Relaxed structures from a DFT study of the reaction Me* → CH2* + H* (ligand's decomposition on a metal; following CH4 → Me* + H) on bare Ir(111)

They can include metastable forms and reference structures, such as a clean host or a free molecule. Learned potentials proposed many of the starting structures, and made any amorphous part.

A slab (CH3Ir64), relaxed in r2SCAN+rVV10 with the first 32 atoms held:
68
Lattice="10.8437 0 0 -5.4218 9.3909 0 0 0 22.5" pbc="T T F"
Ir 0 1.565 6
Ir 2.711 1.565 6
Ir 5.422 1.565 6
Ir 8.133 1.565 6
Ir -1.355 3.913 6
Ir 1.355 3.913 6
Ir 4.066 3.913 6
Ir 6.777 3.913 6
Ir -2.711 6.261 6
Ir 0 6.261 6
Ir 2.711 6.261 6
Ir 5.422 6.261 6
Ir -4.066 8.608 6
Ir -1.355 8.608 6
Ir 1.355 8.608 6
Ir 4.066 8.608 6
Ir 1.355 0.783 8.213
Ir 4.066 0.783 8.213
Ir 6.777 0.783 8.213
Ir 9.488 0.783 8.213
Ir 0 3.13 8.213
Ir 2.711 3.13 8.213
Ir 5.422 3.13 8.213
Ir 8.133 3.13 8.213
Ir -1.356 5.478 8.213
Ir 1.355 5.478 8.213
Ir 4.066 5.478 8.213
Ir 6.777 5.478 8.213
Ir -2.711 7.826 8.213
Ir 0 7.826 8.213
Ir 2.711 7.826 8.213
Ir 5.422 7.826 8.213
Ir 0 0.006 10.392
Ir 2.705 0.006 10.392
Ir 5.418 0.002 10.39
Ir 8.13 0.001 10.391
Ir 6.774 2.35 10.39
Ir -1.354 2.352 10.391
Ir 1.353 2.362 10.409
Ir 4.058 2.352 10.391
Ir -2.708 4.697 10.392
Ir 0.01 4.689 10.41
Ir 2.697 4.691 10.409
Ir 5.414 4.697 10.392
Ir -1.355 7.04 10.392
Ir 1.353 7.039 10.391
Ir 4.061 7.04 10.393
Ir 6.775 7.045 10.391
Ir -0.011 1.554 12.564
Ir 2.72 1.556 12.565
Ir 5.424 1.563 12.567
Ir 8.131 1.564 12.567
Ir -1.369 3.909 12.564
Ir 4.081 3.91 12.563
Ir 6.778 3.914 12.568
Ir -2.712 6.261 12.569
Ir -0.005 6.274 12.563
Ir 2.715 6.274 12.564
Ir 5.425 6.262 12.568
Ir -4.066 8.606 12.569
Ir -1.357 8.608 12.568
Ir 1.355 8.61 12.567
Ir 4.067 8.607 12.569
Ir 1.356 3.913 12.693
C 1.352 3.913 14.802
H 0.612 3.198 15.163
H 2.341 3.631 15.164
H 1.1 4.911 15.163

A slab (CH3Ir64), relaxed in r2SCAN+rVV10 with the first 32 atoms held:
68
Lattice="10.8437 0 0 -5.4218 9.3909 0 0 0 22.5" pbc="T T F"
Ir 0 1.565 6
Ir 2.711 1.565 6
Ir 5.422 1.565 6
Ir 8.133 1.565 6
Ir -1.356 3.913 6
Ir 1.356 3.913 6
Ir 4.066 3.913 6
Ir 6.777 3.913 6
Ir -2.711 6.261 6
Ir 0 6.261 6
Ir 2.711 6.261 6
Ir 5.422 6.261 6
Ir -4.066 8.608 6
Ir -1.356 8.608 6
Ir 1.356 8.608 6
Ir 4.066 8.608 6
Ir 1.356 0.783 8.214
Ir 4.066 0.783 8.214
Ir 6.777 0.783 8.214
Ir 9.488 0.783 8.214
Ir 0 3.13 8.214
Ir 2.711 3.13 8.214
Ir 5.422 3.13 8.214
Ir 8.133 3.13 8.214
Ir -1.356 5.478 8.214
Ir 1.356 5.478 8.214
Ir 4.066 5.478 8.214
Ir 6.777 5.478 8.214
Ir -2.711 7.826 8.214
Ir 0 7.826 8.214
Ir 2.711 7.826 8.214
Ir 5.422 7.826 8.214
Ir 0 0.007 10.393
Ir 2.706 0.006 10.393
Ir 5.418 0.002 10.391
Ir 8.13 0.001 10.391
Ir 6.774 2.35 10.391
Ir -1.353 2.352 10.392
Ir 1.353 2.362 10.41
Ir 4.058 2.353 10.391
Ir -2.708 4.697 10.393
Ir 0.01 4.69 10.41
Ir 2.697 4.691 10.41
Ir 5.414 4.697 10.393
Ir -1.355 7.039 10.393
Ir 1.353 7.039 10.391
Ir 4.061 7.041 10.393
Ir 6.775 7.045 10.391
Ir -0.011 1.554 12.565
Ir 2.722 1.555 12.565
Ir 5.424 1.563 12.568
Ir 8.131 1.564 12.568
Ir -1.37 3.909 12.564
Ir 4.081 3.909 12.565
Ir 6.777 3.915 12.569
Ir -2.712 6.261 12.569
Ir -0.004 6.275 12.564
Ir 2.715 6.276 12.564
Ir 5.424 6.262 12.569
Ir -4.066 8.606 12.569
Ir -1.357 8.607 12.569
Ir 1.355 8.61 12.568
Ir 4.068 8.608 12.57
Ir 1.357 3.913 12.687
C 1.356 3.914 14.798
H 1.378 2.886 15.159
H 0.454 4.41 15.158
H 2.236 4.448 15.159

A slab (CH3Ir64), relaxed in r2SCAN+rVV10 with the first 32 atoms held:
68
Lattice="10.8437 0 0 -5.4218 9.3909 0 0 0 22.5" pbc="T T F"
Ir 0 1.565 6
Ir 2.711 1.565 6
Ir 5.422 1.565 6
Ir 8.133 1.565 6
Ir -1.355 3.913 6
Ir 1.355 3.913 6
Ir 4.066 3.913 6
Ir 6.777 3.913 6
Ir -2.711 6.261 6
Ir 0 6.261 6
Ir 2.711 6.261 6
Ir 5.422 6.261 6
Ir -4.066 8.608 6
Ir -1.355 8.608 6
Ir 1.355 8.608 6
Ir 4.066 8.608 6
Ir 1.355 0.783 8.213
Ir 4.066 0.783 8.213
Ir 6.777 0.783 8.213
Ir 9.488 0.783 8.213
Ir 0 3.13 8.213
Ir 2.711 3.13 8.213
Ir 5.422 3.13 8.213
Ir 8.133 3.13 8.213
Ir -1.356 5.478 8.213
Ir 1.355 5.478 8.213
Ir 4.066 5.478 8.213
Ir 6.777 5.478 8.213
Ir -2.711 7.826 8.213
Ir 0 7.826 8.213
Ir 2.711 7.826 8.213
Ir 5.422 7.826 8.213
Ir 0 0.007 10.393
Ir 2.705 0.006 10.393
Ir 5.418 0.002 10.39
Ir 8.13 0.001 10.391
Ir 6.774 2.35 10.39
Ir -1.353 2.352 10.391
Ir 1.353 2.362 10.41
Ir 4.058 2.352 10.391
Ir -2.708 4.697 10.392
Ir 0.01 4.689 10.41
Ir 2.697 4.691 10.41
Ir 5.414 4.697 10.392
Ir -1.355 7.039 10.392
Ir 1.353 7.039 10.391
Ir 4.061 7.041 10.393
Ir 6.775 7.045 10.39
Ir -0.011 1.554 12.564
Ir 2.722 1.555 12.564
Ir 5.424 1.563 12.567
Ir 8.131 1.564 12.567
Ir -1.37 3.908 12.564
Ir 4.081 3.908 12.564
Ir 6.778 3.914 12.568
Ir -2.712 6.261 12.569
Ir -0.004 6.274 12.564
Ir 2.715 6.276 12.564
Ir 5.425 6.262 12.568
Ir -4.066 8.606 12.569
Ir -1.357 8.607 12.568
Ir 1.355 8.61 12.567
Ir 4.068 8.607 12.569
Ir 1.357 3.912 12.687
C 1.355 3.914 14.797
H 1.352 2.885 15.159
H 0.464 4.43 15.156
H 2.246 4.427 15.159

A slab (CH3Ir64), relaxed in r2SCAN+rVV10 with the first 32 atoms held:
68
Lattice="10.8437 0 0 -5.4218 9.3909 0 0 0 22.5" pbc="T T F"
Ir 0 1.565 6
Ir 2.711 1.565 6
Ir 5.422 1.565 6
Ir 8.133 1.565 6
Ir -1.355 3.913 6
Ir 1.355 3.913 6
Ir 4.066 3.913 6
Ir 6.777 3.913 6
Ir -2.711 6.261 6
Ir 0 6.261 6
Ir 2.711 6.261 6
Ir 5.422 6.261 6
Ir -4.066 8.608 6
Ir -1.355 8.608 6
Ir 1.355 8.608 6
Ir 4.066 8.608 6
Ir 1.355 0.783 8.213
Ir 4.066 0.783 8.213
Ir 6.777 0.783 8.213
Ir 9.488 0.783 8.213
Ir 0 3.13 8.213
Ir 2.711 3.13 8.213
Ir 5.422 3.13 8.213
Ir 8.133 3.13 8.213
Ir -1.356 5.478 8.213
Ir 1.355 5.478 8.213
Ir 4.066 5.478 8.213
Ir 6.777 5.478 8.213
Ir -2.711 7.826 8.213
Ir 0 7.826 8.213
Ir 2.711 7.826 8.213
Ir 5.422 7.826 8.213
Ir -0.002 0.007 10.39
Ir 2.709 0.008 10.391
Ir 5.417 0.003 10.387
Ir 8.131 0.003 10.387
Ir -1.351 2.35 10.395
Ir 6.772 2.348 10.392
Ir 1.353 2.363 10.405
Ir 4.059 2.361 10.399
Ir 0.001 4.692 10.392
Ir 2.707 4.685 10.41
Ir 5.418 4.698 10.384
Ir 8.135 4.687 10.402
Ir -1.357 7.034 10.387
Ir 1.352 7.037 10.39
Ir 4.063 7.038 10.393
Ir 6.775 7.036 10.387
Ir 2.723 1.493 12.549
Ir -0.009 1.521 12.594
Ir 5.431 1.555 12.571
Ir 8.118 1.556 12.567
Ir -1.37 3.925 12.587
Ir 6.758 3.905 12.564
Ir -2.711 6.256 12.567
Ir 0.001 6.271 12.564
Ir 2.71 6.314 12.557
Ir 5.422 6.255 12.562
Ir -4.068 8.585 12.565
Ir -1.354 8.588 12.564
Ir 1.349 8.612 12.565
Ir 4.071 8.613 12.564
Ir 1.399 3.934 12.717
Ir 4.062 3.906 12.68
H 0.03 3.122 13.639
C 2.768 3.813 14.271
H 2.744 2.89 14.859
H 2.799 4.688 14.925

A slab (CH3Ir64), relaxed in r2SCAN+rVV10 with the first 32 atoms held:
68
Lattice="10.8437 0 0 -5.4218 9.3909 0 0 0 22.5" pbc="T T F"
Ir 0 1.565 6
Ir 2.711 1.565 6
Ir 5.422 1.565 6
Ir 8.133 1.565 6
Ir -1.355 3.913 6
Ir 1.355 3.913 6
Ir 4.066 3.913 6
Ir 6.777 3.913 6
Ir -2.711 6.261 6
Ir 0 6.261 6
Ir 2.711 6.261 6
Ir 5.422 6.261 6
Ir -4.066 8.608 6
Ir -1.355 8.608 6
Ir 1.355 8.608 6
Ir 4.066 8.608 6
Ir 1.355 0.783 8.213
Ir 4.066 0.783 8.213
Ir 6.777 0.783 8.213
Ir 9.488 0.783 8.213
Ir 0 3.13 8.213
Ir 2.711 3.13 8.213
Ir 5.422 3.13 8.213
Ir 8.133 3.13 8.213
Ir -1.356 5.478 8.213
Ir 1.355 5.478 8.213
Ir 4.066 5.478 8.213
Ir 6.777 5.478 8.213
Ir -2.711 7.826 8.213
Ir 0 7.826 8.213
Ir 2.711 7.826 8.213
Ir 5.422 7.826 8.213
Ir 2.702 0.006 10.39
Ir 5.42 0.001 10.387
Ir 8.131 0.005 10.392
Ir 10.84 0.004 10.387
Ir -1.345 2.348 10.4
Ir 1.345 2.358 10.409
Ir 4.056 2.354 10.39
Ir 6.778 2.35 10.388
Ir -2.709 4.694 10.389
Ir 0.011 4.688 10.401
Ir 2.703 4.697 10.396
Ir 5.41 4.702 10.387
Ir -1.352 7.04 10.392
Ir 1.353 7.039 10.393
Ir 4.053 7.045 10.402
Ir 6.763 7.053 10.386
Ir -1.414 3.944 12.547
Ir 2.758 1.539 12.557
Ir 5.432 1.567 12.565
Ir 8.121 1.561 12.57
Ir 4.088 3.901 12.562
Ir 6.764 3.922 12.564
Ir -2.731 6.276 12.565
Ir -0.034 6.291 12.567
Ir 2.712 6.264 12.603
Ir 5.423 6.266 12.567
Ir -4.071 8.613 12.564
Ir -1.358 8.604 12.564
Ir 1.355 8.618 12.568
Ir 4.064 8.624 12.565
Ir 0.004 1.581 12.678
Ir 1.342 3.888 12.742
H 1.877 5.172 13.811
C 0.575 2.724 14.284
H 1.329 2.268 14.93
H -0.221 3.18 14.879

A slab (CH3Ir64), relaxed in r2SCAN+rVV10 with the first 32 atoms held:
68
Lattice="10.8437 0 0 -5.4218 9.3909 0 0 0 22.5" pbc="T T F"
Ir 0 1.565 6
Ir 2.711 1.565 6
Ir 5.422 1.565 6
Ir 8.133 1.565 6
Ir -1.355 3.913 6
Ir 1.355 3.913 6
Ir 4.066 3.913 6
Ir 6.777 3.913 6
Ir -2.711 6.261 6
Ir 0 6.261 6
Ir 2.711 6.261 6
Ir 5.422 6.261 6
Ir -4.066 8.608 6
Ir -1.355 8.608 6
Ir 1.355 8.608 6
Ir 4.066 8.608 6
Ir 1.355 0.783 8.213
Ir 4.066 0.783 8.213
Ir 6.777 0.783 8.213
Ir 9.488 0.783 8.213
Ir 0 3.13 8.213
Ir 2.711 3.13 8.213
Ir 5.422 3.13 8.213
Ir 8.133 3.13 8.213
Ir -1.356 5.478 8.213
Ir 1.355 5.478 8.213
Ir 4.066 5.478 8.213
Ir 6.777 5.478 8.213
Ir -2.711 7.826 8.213
Ir 0 7.826 8.213
Ir 2.711 7.826 8.213
Ir 5.422 7.826 8.213
Ir 0.006 0.006 10.39
Ir 5.416 0.011 10.395
Ir 8.131 0.002 10.38
Ir -1.349 2.352 10.39
Ir 1.368 2.353 10.398
Ir 4.056 2.356 10.41
Ir 6.765 2.352 10.39
Ir -0.005 4.701 10.37
Ir 2.711 4.685 10.405
Ir 5.412 4.691 10.395
Ir 8.129 4.698 10.395
Ir 1.36 7.04 10.391
Ir 4.067 7.035 10.388
Ir 6.777 7.041 10.394
Ir -1.354 7.053 10.392
Ir -2.708 9.39 10.379
Ir -0.037 1.541 12.57
Ir 5.501 1.556 12.591
Ir 8.144 1.571 12.56
Ir -1.323 3.917 12.558
Ir 6.8 3.916 12.562
Ir 0.015 6.247 12.557
Ir -2.695 6.262 12.566
Ir 2.718 6.314 12.567
Ir 5.439 6.279 12.563
Ir -4.063 8.621 12.56
Ir -1.356 8.585 12.586
Ir 1.373 8.6 12.563
Ir 4.076 8.61 12.563
Ir 2.689 1.569 12.698
Ir 1.35 3.928 12.662
Ir 4.113 3.956 12.814
H 4.08 0.729 13.63
C 2.641 3.14 13.95
H 4.66 4.269 14.263
H 2.584 3.115 15.036

A slab (CH3Ir64), relaxed in r2SCAN+rVV10 with the first 32 atoms held:
68
Lattice="10.8437 0 0 -5.4218 9.3909 0 0 0 22.5" pbc="T T F"
Ir 0 1.565 6
Ir 2.711 1.565 6
Ir 5.422 1.565 6
Ir 8.133 1.565 6
Ir -1.356 3.913 6
Ir 1.356 3.913 6
Ir 4.066 3.913 6
Ir 6.777 3.913 6
Ir -2.711 6.261 6
Ir 0 6.261 6
Ir 2.711 6.261 6
Ir 5.422 6.261 6
Ir -4.066 8.608 6
Ir -1.356 8.608 6
Ir 1.356 8.608 6
Ir 4.066 8.608 6
Ir 1.356 0.783 8.214
Ir 4.066 0.783 8.214
Ir 6.777 0.783 8.214
Ir 9.488 0.783 8.214
Ir 0 3.13 8.214
Ir 2.711 3.13 8.214
Ir 5.422 3.13 8.214
Ir 8.133 3.13 8.214
Ir -1.356 5.478 8.214
Ir 1.356 5.478 8.214
Ir 4.066 5.478 8.214
Ir 6.777 5.478 8.214
Ir -2.711 7.826 8.214
Ir 0 7.826 8.214
Ir 2.711 7.826 8.214
Ir 5.422 7.826 8.214
Ir 2.703 0.007 10.391
Ir 5.419 0.001 10.38
Ir 8.131 0.01 10.392
Ir -1.347 2.357 10.405
Ir 1.343 2.359 10.398
Ir 4.055 2.353 10.39
Ir 6.782 2.356 10.389
Ir -2.704 4.692 10.397
Ir -0.004 4.686 10.412
Ir 2.707 4.703 10.379
Ir 5.42 4.699 10.394
Ir -1.355 7.033 10.39
Ir 1.346 7.036 10.396
Ir 4.056 7.044 10.391
Ir 6.775 7.042 10.395
Ir 5.417 9.386 10.37
Ir 2.752 1.543 12.571
Ir 8.083 1.544 12.568
Ir 5.416 1.573 12.563
Ir 4.054 3.909 12.561
Ir 6.754 3.919 12.562
Ir -2.725 6.278 12.562
Ir -0.029 6.335 12.591
Ir 2.732 6.272 12.586
Ir 5.415 6.271 12.567
Ir -4.084 8.633 12.558
Ir -1.367 8.613 12.562
Ir 1.353 8.628 12.564
Ir 4.071 8.626 12.558
Ir -0.011 1.548 12.664
Ir 1.363 3.892 12.698
Ir -1.412 3.93 12.813
H 1.4 5.512 13.63
C 0.029 3.061 13.95
H -1.95 4.255 14.263
H 0.078 3.026 15.036
